Relaxed structures: R-3m As(0001) on P-3m1 MgBr2(0001)

1 cell of As(0001) on 1 of MgBr2(0001), with [11-20] along [11-20]; the film is strained by +1.6% and +1.6% in the plane and −3.1% along its normal. The learned potential PET-MAD placed the film on the substrate, for up to three pairs of terminations. DFT then relaxed up to 6 Å on each side of the interface, with the rest of the substrate held and the rest of the film rigid, and the same atoms of each slab alone.

The interface (As8Br6Mg3), relaxed in r2SCAN+rVV10:
17
Lattice="3.8236 0 0 -1.9118 3.3114 0 0 0 44.8" pbc="T T F"
Br 1.914 1.105 7.218
Mg 0 0.002 8.72
Br 0.003 2.209 10.215
Br 1.912 1.104 13.475
Mg 0 0 14.973
Br 0 2.208 16.47
Br 1.877 1.1 19.677
Mg 1.875 3.308 21.174
Br -0.037 2.204 22.671
As 1.844 3.308 25.897
As -0.065 2.203 27.177
As 1.851 1.089 29.403
As 1.855 3.294 30.658
As -0.056 2.19 32.86
As 1.856 1.087 34.116
As 1.858 3.298 36.326
As -0.052 2.194 37.596

The strained slab of R-3m As(0001) alone (As8), relaxed in r2SCAN+rVV10:
8
Lattice="3.8236 0 0 -1.9118 3.3114 0 0 0 25.6" pbc="T T F"
As 1.835 3.309 6.924
As -0.075 2.204 8.205
As 1.843 1.092 10.442
As 1.844 3.299 11.7
As -0.067 2.195 13.901
As 1.845 1.091 15.158
As 1.847 3.302 17.367
As -0.063 2.198 18.638
